Relaxed structures: amorphous Sb38Ge26S36

A learned potential made each cell by melting and quenching, and DFT then relaxed it at 0 K.

A cell of the glass, with its volume free (26 Ge, 36 S and 38 Sb atoms), relaxed in r2SCAN+rVV10:
100
Lattice="14.0941 0 0 0 14.0941 0 0 0 14.0941" pbc="T T T"
Ge 2.185 5.162 0.006
Ge 1.998 11.543 0.23
S 4.875 9.054 0.434
Ge 6.524 12.406 0.556
Sb 6.732 3.428 0.665
S 0.085 5.04 0.745
Ge 12.813 0.754 0.797
Ge 10.367 5.918 0.877
Sb 4.179 2.263 1.336
Ge 10.677 3.385 1.252
S 3.501 6.118 1.549
Sb 13.812 10.969 1.564
Sb 4.209 11.145 1.593
Ge 8.64 1.787 1.831
S 0.621 1.454 1.865
S 11.543 7.545 1.971
Sb 0.611 8.321 2.231
Ge 0.052 3.573 2.404
S 11.499 13.98 2.374
S 8.789 5.727 2.584
Ge 7.136 13.796 2.684
Ge 3.508 4.346 2.94
S 12.048 3.644 3.14
S 8.772 12.373 3.538
Ge 10.221 6.983 3.746
Sb 3.063 13.321 3.72
Sb 2.889 9.209 3.79
Sb 5.776 9.182 3.86
S 1.469 4.231 4.01
Ge 13.901 11.859 4.113
Sb 5.887 4.61 4.223
Sb 11.685 10.332 4.242
Sb 12.951 0.29 4.409
S 8.805 8.541 4.528
S 8.887 1.675 4.905
Sb 13.586 8.306 4.992
Sb 5.611 13.293 4.99
Ge 2.02 11.331 5.12
Ge 9.345 13.596 5.307
Ge 5.362 6.998 5.424
Sb 11.862 6.029 5.597
Sb 2.681 7.062 5.736
Sb 2.209 1.153 5.774
S 8.68 4.711 5.9
Ge 5.68 10.779 6.041
S 11.405 13.315 6.034
Ge 9.921 9.65 6.208
Sb 5.162 3.304 6.687
Ge 9.323 2.756 6.824
Ge 7.932 10.885 7.239
S 8.214 13.142 7.168
S 0.61 14.062 7.212
Sb 4.5 0.505 7.372
S 11.458 2.746 7.443
S 3.177 4.471 7.44
S 6.455 7.371 7.387
Sb 3.331 11.148 7.448
Sb 10.877 7.648 7.732
Ge 8.365 6.071 7.805
Ge 13.951 8.256 8.038
Sb 2.646 8.439 8.216
Ge 0.521 2.043 8.412
S 8.09 2.19 8.618
Ge 6.891 4.132 8.558
S 11.252 11.074 9.111
S 0.011 6.24 9.198
Sb 13.643 10.536 9.441
S 2.722 1.577 9.59
Sb 11.161 2.082 9.849
Ge 7.979 10.746 9.761
Sb 3.045 3.967 9.853
S 13.407 1.326 10.274
S 5.51 4.121 10.384
S 7.723 7.257 10.37
S 8.135 12.902 10.448
Sb 10.977 4.99 10.45
Sb 4.807 12.897 10.537
Sb 10.218 9.521 10.717
Sb 1.947 12.569 10.702
Sb 5.288 7.096 10.81
Sb 5.703 10.152 11.016
Ge 14.025 6.79 11.386
Sb 10.354 13.147 11.565
S 9.089 4.237 11.951
Sb 13.498 9.353 12.021
Sb 2.243 10.028 12.097
S 12.676 5.177 12.205
Ge 8.096 6.2 12.323
S 2.061 6.508 12.334
Sb 6.946 1.707 12.39
S 10.229 10.976 12.711
S 5.988 6.278 13.074
Sb 4.894 13.932 13.178
Sb 1.712 13.981 13.209
S 13.264 13.365 13.331
S 3.064 3.236 13.421
S 9.465 7.443 13.513
Sb 6.983 9.923 13.565
S 11.962 2.429 13.729
Sb 8.75 0.014 13.819

A cell of the glass, with its volume free (26 Ge, 36 S and 38 Sb atoms), relaxed in r2SCAN+rVV10:
100
Lattice="13.9595 0 0 0 13.9595 0 0 0 13.9595" pbc="T T T"
Sb 13.55 5.3 0.218
Ge 5.025 13.026 0.334
S 11.84 9.952 0.889
S 8.249 9.792 1.128
S 4.741 8.158 1.23
Ge 10.021 11.169 1.285
S 3.085 12.388 1.313
Sb 5.327 3.352 1.644
S 3.072 4.489 1.607
S 6.785 12.72 1.714
S 1.164 7.642 1.816
Ge 1.63 0.189 1.909
S 9.946 4.264 2.02
Sb 11.549 7.873 2.169
Sb 11.163 2.14 2.427
Ge 13.329 3.787 2.436
S 13.603 13.035 2.423
Ge 3.249 7.395 2.756
Sb 8.794 8.228 2.971
Sb 0.789 9.924 2.983
Sb 7.244 0.741 3.163
Sb 6.858 5.201 3.332
S 9.989 12.142 3.313
S 4.898 1.496 3.381
Sb 1.694 2.85 3.434
S 12.697 5.326 3.977
Ge 4.479 5.837 4.391
S 2.798 9.201 4.379
Sb 12.741 8.644 4.689
Ge 13.178 13.153 4.659
Sb 3.083 13.686 4.677
Sb 1.085 5.415 4.817
Sb 8.805 10.524 4.805
S 13.89 1.502 4.875
Sb 10.095 2.422 5.177
Sb 5.063 11.657 5.199
S 1.262 11.961 5.3
S 5.531 7.547 5.498
Sb 6.716 3.499 5.661
Sb 7.282 13.359 5.765
Sb 9.807 6.356 5.866
Sb 11.214 10.472 6.379
Sb 3.715 3.836 6.492
Sb 1.651 8.319 6.466
Sb 10.641 13.919 6.683
Sb 11.543 4.239 6.839
Ge 0.614 1.778 7.022
Ge 4.138 7.503 7.259
Sb 3.143 0.915 7.352
Sb 0.59 4.399 7.427
Ge 1.772 11.026 7.489
Sb 7.849 5.234 7.565
Ge 10.8 8.118 7.671
Ge 4.225 11.585 7.766
Sb 6.525 1.213 7.876
S 7.31 9.406 7.873
Ge 12.77 0.57 8.17
S 12.903 7.423 8.256
Ge 5.138 9.363 8.434
Ge 9.132 1.133 8.656
Sb 4.598 5.355 8.779
Ge 0.191 12.544 8.769
Sb 8.138 11.397 9.141
Sb 10.056 3.6 9.27
Sb 5.684 12.975 9.54
S 9.947 8.006 9.787
S 12.634 11.201 9.859
S 1.949 9.823 10.002
Ge 2.187 1.721 10.236
Sb 2.13 5.957 10.283
Sb 11.938 6.691 10.435
S 9.762 13.728 10.433
Sb 12.159 1.746 10.506
S 0.296 3.077 10.488
S 1.45 13.417 10.542
S 5.228 8.665 10.593
S 7.434 5.341 10.817
Ge 0.046 10.048 11.185
Ge 3.075 8.264 11.3
S 5.645 2.162 11.74
S 13.247 8.119 11.996
Sb 7.843 10.553 11.959
Ge 13.531 13.213 12.133
Sb 5.031 11.22 12.247
Ge 7.026 3.823 12.342
S 3.403 5.27 12.286
Sb 8.34 13.356 12.527
Ge 7.596 6.925 12.561
Ge 2.335 1.822 12.784
S 8.894 2.715 12.887
S 0.514 11.21 13.005
S 12.127 3.546 13.112
S 9.901 6.489 13.2
Ge 1.957 4.117 13.542
Ge 4.629 1.46 13.683
Ge 10.152 4.365 13.75
S 0.546 0.813 13.772
Sb 3.209 9.52 13.827
S 6.375 5.233 13.923
S 10.379 12.925 13.869

A cell of the glass, with its volume free (26 Ge, 36 S and 38 Sb atoms), relaxed in r2SCAN+rVV10:
100
Lattice="14.0086 0 0 0 14.0086 0 0 0 14.0086" pbc="T T T"
Ge 6.706 6.57 0.037
Ge 11.368 5.913 0.111
S 3.533 5.144 0.56
Ge 13.69 6.864 0.568
Sb 6.57 13.724 0.606
S 13.286 9.138 0.828
Ge 2.21 3.386 0.922
Ge 3.748 1.418 1.044
S 13.766 0.895 1.153
S 10.425 12.253 1.154
S 11.811 3.792 1.355
Sb 6.116 2.48 1.696
S 0.83 12.018 1.936
S 2.821 8.848 1.992
Sb 4.146 12.908 1.954
S 6.206 6.771 2.322
Ge 0.841 9.821 2.276
Ge 6.322 9.208 2.506
S 8.642 9.118 2.619
Sb 8.622 13.239 2.586
Ge 4.438 5.2 2.777
Ge 0.52 6.111 2.867
S 1.221 3.909 2.974
Sb 13.312 2.14 3.215
Sb 8.881 4.717 3.165
S 11.442 7.557 3.257
Ge 9.245 7.26 3.746
Sb 2.766 7.184 3.858
S 1.424 0.867 4.032
Sb 11.806 10.332 4.089
Ge 0.748 12.543 4.186
Sb 10.142 1.593 4.314
S 0.133 9.525 4.386
S 12.519 12.815 4.448
Ge 12.64 6.07 4.522
Ge 7.396 12.204 4.786
Sb 5.664 0.341 4.985
Sb 6.817 4.439 5.157
Sb 6.085 9.879 5.231
Sb 10.746 4.293 5.342
Ge 7.742 1.963 5.534
Ge 2.893 12.501 5.542
S 8.874 7.66 5.909
Sb 3.265 9.877 6.119
Sb 4.042 2.845 6.229
Ge 1.708 1.438 6.278
S 13.812 2.648 6.612
S 4.698 6.69 6.636
Ge 12.958 7.352 6.65
Sb 11.211 0.319 6.684
Sb 9.209 12.164 6.818
Sb 11.275 9.502 6.866
S 1.254 13.358 7.182
Sb 8.46 5.517 7.296
Sb 2.643 5.641 7.504
Sb 5.072 13.481 7.729
Sb 1.213 8.114 7.871
Ge 8.141 1.707 7.976
Sb 7.048 9.636 8.03
Ge 6.362 7.021 8.119
Ge 4.684 10.862 8.142
S 12.145 5.904 8.248
S 10.319 2.026 8.315
Sb 13.371 10.84 8.457
S 7.11 3.462 9.012
Sb 7.629 13.294 8.964
Sb 4.707 2.694 9.112
Sb 13.474 2.936 9.089
Ge 2.087 13.956 9.438
S 1.747 3.028 9.786
Sb 11.797 12.962 9.846
S 13.772 0.524 10.044
Sb 13.809 6.613 9.988
Sb 10.096 9.015 10.042
Sb 3.452 5.075 10.206
S 5.795 6.428 10.242
Ge 3.536 10.901 10.317
S 1.557 11.912 10.453
S 2.992 8.76 10.799
Sb 12.881 9.211 10.824
Sb 9.476 6.331 11.073
Ge 5.422 8.591 11.25
S 11.713 5.527 11.858
Sb 8.322 10.184 11.987
S 4.787 11.649 12.055
S 12.103 12.128 12.176
S 8.917 13.97 12.151
S 11.706 1.907 12.312
S 8.663 3.632 12.67
Ge 1.266 9.29 12.662
S 3.635 0.995 12.825
S 1.223 7.024 12.909
Ge 9.966 12.125 12.961
S 0.77 3.749 13.223
Sb 6.237 3.968 13.209
Sb 2.917 12.66 13.319
S 5.034 7.918 13.409
Sb 9.086 7.809 13.562
Sb 9.715 1.702 13.759
Ge 13.027 2.595 13.924

A cell of the glass, with its volume free (26 Ge, 36 S and 38 Sb atoms), relaxed in r2SCAN+rVV10:
100
Lattice="13.9191 0 0 0 13.9191 0 0 0 13.9191" pbc="T T T"
Sb 12.393 5.134 0.028
Sb 6.634 0.819 0.054
Ge 9.856 9.027 0.125
Sb 5.97 3.596 0.431
Sb 6.409 10.725 0.422
Sb 7.465 8.124 0.738
S 4.315 6.965 0.861
Ge 2.35 5.684 1.182
Sb 1.732 0.16 1.535
S 10.013 12.619 1.724
Sb 1.07 8.428 1.83
Sb 0.4 2.792 2.05
Ge 12.747 7.01 1.96
Sb 13.835 11.169 1.978
Ge 10.873 8.557 2.269
S 12.153 1.635 2.451
S 8.442 2.087 2.962
S 9.477 5.2 2.99
S 6.808 13.033 3.026
S 4.805 2.109 3.089
Sb 5.761 5.651 3.203
Sb 11.254 11.011 3.244
S 4.21 10.885 3.449
Sb 3.017 4.689 3.701
Ge 6.696 1.176 3.84
Sb 3.269 0.329 4.022
Sb 12.674 5.258 3.995
Sb 9.179 7.414 4.017
Sb 13.177 0.092 4.08
S 5.264 7.945 4.057
Ge 1.153 8.493 4.563
Ge 5.943 11.75 4.614
Ge 9.037 3.6 4.703
Sb 1.184 2.173 4.79
S 13.052 9.6 5.025
S 7.612 10.268 5.016
Ge 1.106 6.03 5.118
Ge 2.841 10.245 5.135
S 6.811 4.622 5.201
S 9.633 13.316 5.371
S 1.707 12.121 5.604
Sb 11.382 7.066 5.897
S 6.681 1.255 6.13
Ge 5.124 7.913 6.242
Ge 5.138 3.348 6.315
Ge 11.672 13.694 6.323
Ge 8.804 11.552 6.445
Ge 12.331 11.224 6.587
S 12.834 3.462 6.909
S 4.175 9.882 6.911
Sb 5.429 13.107 6.886
S 9.723 5.565 7.051
S 3.857 6.264 7.067
S 10.378 10.212 7.319
S 6.974 7.664 7.404
Ge 0.526 4.984 7.467
S 0.868 0.493 7.67
Ge 10.964 4.017 8.037
Ge 0.826 8.843 7.998
Ge 1.956 12.38 7.97
S 7.356 12.162 8.069
S 9.788 2.155 8.193
S 2.283 3.717 8.201
S 6.329 3.82 8.312
S 13.822 11.045 8.351
Ge 11.765 0.836 8.689
Sb 5.638 6.086 8.832
S 12.635 8.081 8.924
Ge 1.66 1.832 9.272
Ge 13.426 5.979 9.61
S 10.697 12.861 9.729
S 3.711 1.165 9.925
S 2.104 8.689 9.921
S 11.63 4.73 10.06
Sb 8.113 9.131 10.475
Sb 4.732 11.107 10.533
Sb 12.346 9.817 10.795
S 0.353 2.389 10.98
Sb 8.398 5.439 10.985
Sb 7.022 0.977 11.11
S 1.193 12.661 11.118
Ge 3.364 13.32 11.334
Sb 3.435 5.081 11.357
Sb 9.659 2.185 11.48
Sb 6.166 3.767 11.52
Ge 11.097 13.809 11.69
Sb 10.48 7.917 11.772
Sb 7.377 11.628 11.752
Sb 0.529 6.08 12.098
Ge 6.924 7.443 12.137
Sb 0.87 8.939 12.059
Sb 13.801 0.381 12.445
Ge 4.448 7.315 12.524
Sb 3.923 9.969 13.069
Sb 10.421 11.677 13.511
S 12.915 11.416 13.577
Sb 3.177 3.433 13.707
Sb 9.401 5.138 13.749
S 9.614 2.663 13.89
Sb 4.052 13.401 13.894

A cell of the glass, with its volume free (26 Ge, 36 S and 38 Sb atoms), relaxed in r2SCAN+rVV10:
100
Lattice="14.0092 0 0 0 14.0092 0 0 0 14.0092" pbc="T T T"
S 13.809 4.821 0.003
Ge 11.651 5.771 -0.001
S 1.603 0.211 0.102
Ge 13.724 12.96 0.115
S 4.016 11.346 0.443
S 7.488 10.678 0.57
S 10.697 10.593 0.693
Sb 1.227 6.63 0.801
S 0.362 10.896 0.751
S 9.767 2.148 1.091
Sb 5.322 7.114 1.246
S 12.195 0.009 1.259
Ge 3.066 13.153 1.434
S 6.612 3.535 1.569
Ge 12.553 10.318 1.932
S 4.433 0.806 2.008
Sb 2.929 4.744 2.228
Ge 7.029 5.554 2.587
S 12.823 8.286 2.709
Sb 8.127 13.657 2.712
Sb 9.666 6.289 2.751
Sb 1.126 2.581 3.003
Sb 11.41 3.893 2.951
S 2.109 12.256 3.241
Sb 7.52 2.331 3.539
S 12.145 11.806 3.519
Ge 3.33 1.342 3.97
Sb 6.829 9.802 4.129
S 9.208 10.351 4.097
Sb 2.852 8.919 4.17
S 13.003 5.439 4.284
Sb 5.959 12.557 4.446
S 9.714 13.961 4.566
Ge 5.692 5.336 4.697
Sb 3.148 6.124 4.827
Sb 14.005 8.553 4.952
Ge 3.208 13.058 5.113
Sb 5.281 2.708 5.289
Sb 9.835 3.398 5.388
Sb 0.653 4.052 5.438
Sb 13.677 11.405 5.423
Sb 9.815 6.298 5.676
Ge 9.533 11.968 5.672
Ge 6.374 8.888 6.647
Sb 7.128 6.272 6.737
S 13.692 0.575 6.766
Sb 12.505 2.711 6.799
Sb 3.837 9.759 6.79
Sb 7.193 12.238 6.981
Ge 11.527 11.529 7.121
S 10.942 9.348 7.521
Sb 7.314 3.215 7.679
S 13.559 5.981 7.785
Ge 0.187 8.194 7.851
S 10.267 0.736 8.108
Ge 7.954 0.582 8.154
Sb 3.137 4.921 8.351
Sb 2.836 1.751 8.49
Sb 1.069 11.605 8.509
Sb 3.618 12.956 8.479
Sb 2.842 7.816 8.613
S 7.31 9.603 8.641
Ge 13.511 13.723 8.914
S 9.368 3.932 9.036
S 12.666 3.12 9.245
Ge 11.131 12.823 9.301
S 10.393 6.766 9.458
Sb 5.674 4.626 9.66
Ge 11.207 8.851 9.665
S 7.101 8.02 9.973
Ge 10.55 2.203 10.147
Sb 12.766 5.697 10.111
S 13.424 8.574 10.05
S 7.399 13.631 10.111
Sb 0.986 1.189 10.634
Sb 4.824 2.052 10.648
Sb 1.714 4.755 10.918
Ge 9.03 5.41 11.051
Sb 3.171 8.984 11.196
S 10.291 10.2 11.175
S 6.052 11.206 11.305
Sb 3.081 13.304 11.325
Sb 1.018 11.265 11.407
Ge 5.817 8.979 11.588
S 13.061 12.782 12.012
Ge 8.028 0.504 12.102
S 7.747 2.71 12.092
S 10.936 4.427 12.1
Ge 2.725 6.679 12.456
S 9.846 13.527 12.731
Sb 3.312 3.303 12.817
Sb 5.136 5.595 12.77
S 12.398 7.74 12.935
Ge 10.639 9.048 13.099
S 8.95 7.568 13.441
Ge 5.956 11.847 13.43
S 6.311 0.019 13.536
Ge 11.326 1.277 13.459
Ge 6.979 8.623 13.791
Ge 8.71 3.846 13.958

A cell of the glass, with its volume free (26 Ge, 36 S and 38 Sb atoms), relaxed in r2SCAN+rVV10:
100
Lattice="13.8401 0 0 0 13.8401 0 0 0 13.8401" pbc="T T T"
Ge 10.381 12.373 0.033
Ge 7.308 6.942 0.133
Ge 10.828 6.084 0.483
Ge 3.756 1.216 0.635
S 13.784 11.066 0.572
Ge 0.902 6.227 0.715
Sb 12.856 4.175 0.756
S 2.889 4.933 0.839
Sb 7.251 9.684 0.817
S 11.067 0.319 1.204
S 5.842 1.747 1.393
Sb 3.643 12.484 1.37
Ge 1.871 2.773 1.519
S 6.501 5.327 1.493
S 10.516 10.668 1.55
S 5.122 8.735 1.911
S 9.599 3.179 2.139
S 9.985 6.892 2.436
Ge 0.461 8.045 2.58
Ge 0.207 11.447 2.785
Ge 3.551 5.375 3.149
S 1.188 13.484 3.072
Sb 8.245 5.282 3.196
Sb 11.608 3.869 3.444
S 1.749 9.897 3.377
Sb 5.684 0.697 3.64
S 3.029 2.964 3.633
Sb 8.351 13.335 3.668
S 1.4 6.247 3.763
Sb 7.865 10.414 3.765
Sb 11.534 11.308 3.799
S 11.912 1.479 4.302
S 6.767 2.743 4.502
Sb 12.214 8.505 4.622
Sb 5.088 10.675 4.711
Ge 0.116 0.687 4.817
Sb 7.221 7.456 5.232
Sb 4.358 7.861 5.171
S 13.177 5.073 5.74
Sb 1.849 2.571 5.821
Sb 9.569 3.548 5.852
S 10.215 7.633 5.981
S 13.582 12.64 6.058
Sb 5.455 3.897 6.319
S 3.419 0.726 6.402
Sb 1.416 6.346 6.439
Ge 0.405 8.962 6.46
Sb 9.122 10.661 6.593
Sb 8.084 13.391 6.557
Ge 7.697 5.291 6.771
Ge 11.586 4.648 7.256
Sb 10.434 1.021 7.395
Sb 5.49 11.471 7.427
Sb 2.692 10.724 7.729
Ge 4.622 7.822 7.864
Ge 12.378 13.029 7.978
S 6.166 2.396 8.101
Sb 7.048 8.959 8.111
Ge 11.206 10.843 8.201
Sb 10.729 6.94 8.334
Ge 4.172 1.473 8.439
Ge 12.664 8.832 8.391
S 12.423 3.114 8.727
S 5.014 5.722 8.665
S 2.608 3.101 8.86
Sb 0.75 0.46 8.981
S 0.789 6.18 9.073
Sb 8.047 6.281 9.231
S 3.04 8.734 9.18
Ge 2.362 12.362 9.843
Ge 9.577 0.932 9.914
Ge 13.472 4.588 10.014
Sb 8.021 12.663 10.23
Sb 3.319 4.972 10.424
Ge 10.114 11.114 10.407
Sb 4.712 13.507 10.372
S 8.628 2.82 10.573
S 13.159 9.225 10.574
Sb 6.61 9.482 10.938
S 11.758 5.702 11.019
S 11.431 0.807 11.282
Ge 1.341 1.507 11.393
S 4.892 3.443 11.645
S 1.822 11.139 11.67
S 0.696 3.654 11.783
Sb 9.259 9.093 11.842
Sb 12.079 12.29 11.761
Ge 12.959 7.419 11.865
Ge 3.755 1.534 12.022
Sb 5.369 7.112 12.101
S 1.212 6.93 12.393
Sb 7.685 2.148 12.823
S 9.02 5.748 12.985
Sb 5.089 11.24 12.977
Sb 7.819 13.069 13.047
S 0.452 0.513 13.251
Ge 1.551 12.374 13.55
Sb 10.487 2.208 13.622
S 11.904 8.04 13.722
Sb 3.644 8.8 13.814
